Relaxed structures: Fm-3m Ag(110) on I4/mmm Nd2O2Te(103)

6 cells of Ag(110) on 2 of Nd2O2Te(103), with [001] along [010]; the film is strained by +2.1% and −0.9% in the plane and +0.0% along its normal. The learned potential PET-MAD placed the film on the substrate, for up to three pairs of terminations. DFT then relaxed up to 6 Å on each side of the interface, with the rest of the substrate held and the rest of the film rigid, and the same atoms of each slab alone.

The interface (Ag48Nd28O28Te14), relaxed in r2SCAN+rVV10:
118
Lattice="4.0456 0 0 0 17.6846 0 0 0 44.8" pbc="T T F"
O 2.025 3.983 6.769
O 0.002 12.826 6.769
Nd 2.021 1.726 7.483
Nd 4.042 4.866 7.49
Te 2.017 7.786 7.466
Nd 4.044 10.568 7.483
Nd 2.019 13.708 7.49
Te 4.04 16.628 7.466
O 0 2.642 8.245
O 2.023 11.484 8.245
O 2.024 1.303 9.757
O 0.001 10.145 9.757
Nd 4.044 7.848 10.386
Nd 2.021 16.691 10.386
Te 2.023 5.015 10.452
Te 0.001 13.857 10.452
Nd 0 2.17 10.606
Nd 2.023 11.012 10.606
O 2.023 8.751 11.241
O 0 17.593 11.241
O 0 7.379 12.76
O 2.023 16.221 12.76
Nd 0 5.143 13.432
Nd 2.023 13.985 13.432
Te 2.023 2.264 13.496
Te 0 11.106 13.496
Nd 2.023 8.226 13.56
Nd 0 17.069 13.56
O 2.023 5.99 14.232
O 0 14.833 14.232
O 0 4.602 15.703
O 2.023 13.445 15.703
Nd 0 2.367 16.375
Te 0 8.329 16.439
Nd 2.023 11.209 16.375
Te 2.023 17.172 16.439
Nd 2.023 5.45 16.503
Nd 0 14.292 16.503
O 2.023 3.214 17.174
O 0 12.056 17.174
O 0 1.826 18.645
O 2.023 10.668 18.645
Nd 2.023 8.432 19.317
Nd 0 17.275 19.317
Nd 2.023 2.673 19.445
Te 0 5.553 19.381
Nd 0 11.516 19.445
Te 2.023 14.395 19.381
O 2.023 0.438 20.117
O 0 9.28 20.117
O 2.04 7.914 21.606
O 4.031 16.757 21.607
Nd 2.055 5.672 22.268
Nd 4.019 14.516 22.271
Te 0.027 2.772 22.376
Nd 0.014 8.765 22.405
Te 1.999 11.614 22.375
Nd 2.012 17.607 22.405
O 0.034 6.531 23.056
O 1.994 15.374 23.06
O 2.061 5.151 24.54
O 4.016 13.994 24.542
Nd 1.982 2.93 25.264
Nd 0.06 5.996 25.33
Nd 0.052 11.773 25.262
Nd 1.971 14.838 25.336
Te 3.847 0.026 25.43
Te 2.238 8.866 25.435
O 4.022 3.764 25.94
O 2.057 12.605 25.941
Ag 3.152 1.326 27.977
Ag 3.07 4.307 28.033
Ag 2.933 7.273 27.975
Ag 2.966 10.168 27.978
Ag 3.047 13.152 28.029
Ag 3.187 16.113 27.968
Ag 1.107 2.804 29.344
Ag 1.003 5.799 29.3
Ag 0.965 11.649 29.343
Ag 1.07 14.642 29.298
Ag 0.945 8.729 29.385
Ag 1.129 17.57 29.381
Ag 3.11 1.364 30.812
Ag 3.068 4.31 30.816
Ag 3.028 7.252 30.812
Ag 3.011 10.209 30.812
Ag 3.051 13.153 30.815
Ag 3.092 16.094 30.809
Ag 1.048 2.84 32.248
Ag 1.03 5.783 32.232
Ag 1.02 8.73 32.249
Ag 1.028 11.683 32.248
Ag 1.045 14.625 32.23
Ag 1.055 17.572 32.248
Ag 3.061 1.363 33.688
Ag 3.061 4.311 33.688
Ag 3.061 7.258 33.688
Ag 3.061 10.206 33.688
Ag 3.061 13.153 33.688
Ag 3.061 16.101 33.688
Ag 1.037 2.84 35.108
Ag 1.037 5.787 35.108
Ag 1.037 8.734 35.108
Ag 1.037 11.682 35.108
Ag 1.037 14.629 35.108
Ag 1.037 17.577 35.108
Ag 3.058 1.362 36.607
Ag 3.058 4.31 36.607
Ag 3.058 7.257 36.607
Ag 3.058 10.204 36.607
Ag 3.058 13.152 36.607
Ag 3.058 16.099 36.607
Ag 1.034 2.835 37.923
Ag 1.034 5.783 37.923
Ag 1.034 8.73 37.923
Ag 1.034 11.678 37.923
Ag 1.034 14.625 37.923
Ag 1.034 17.572 37.923

The strained slab of Fm-3m Ag(110) alone (Ag48), relaxed in r2SCAN+rVV10:
48
Lattice="4.0456 0 0 0 17.6846 0 0 0 23.04" pbc="T T F"
Ag 3.066 1.369 6.543
Ag 3.066 4.316 6.544
Ag 3.066 7.264 6.544
Ag 3.065 10.211 6.544
Ag 3.065 13.159 6.544
Ag 3.065 16.106 6.545
Ag 1.044 2.842 7.871
Ag 1.043 5.79 7.871
Ag 1.043 8.737 7.873
Ag 1.042 11.684 7.871
Ag 1.043 14.632 7.872
Ag 1.043 17.58 7.871
Ag 3.066 1.368 9.361
Ag 3.066 4.315 9.362
Ag 3.066 7.262 9.362
Ag 3.066 10.21 9.362
Ag 3.066 13.158 9.362
Ag 3.067 16.105 9.362
Ag 1.044 2.84 10.776
Ag 1.044 5.788 10.777
Ag 1.044 8.735 10.777
Ag 1.044 11.683 10.776
Ag 1.044 14.63 10.777
Ag 1.044 17.577 10.776
Ag 3.067 1.365 12.245
Ag 3.067 4.312 12.245
Ag 3.067 7.26 12.245
Ag 3.067 10.207 12.245
Ag 3.067 13.155 12.245
Ag 3.067 16.102 12.245
Ag 1.044 2.841 13.665
Ag 1.044 5.789 13.665
Ag 1.044 8.736 13.665
Ag 1.044 11.683 13.665
Ag 1.044 14.631 13.665
Ag 1.044 17.578 13.665
Ag 3.065 1.364 15.164
Ag 3.065 4.311 15.164
Ag 3.065 7.259 15.164
Ag 3.065 10.206 15.164
Ag 3.065 13.154 15.164
Ag 3.065 16.101 15.164
Ag 1.04 2.837 16.48
Ag 1.04 5.784 16.48
Ag 1.04 8.732 16.48
Ag 1.04 11.679 16.48
Ag 1.04 14.627 16.48
Ag 1.04 17.574 16.48
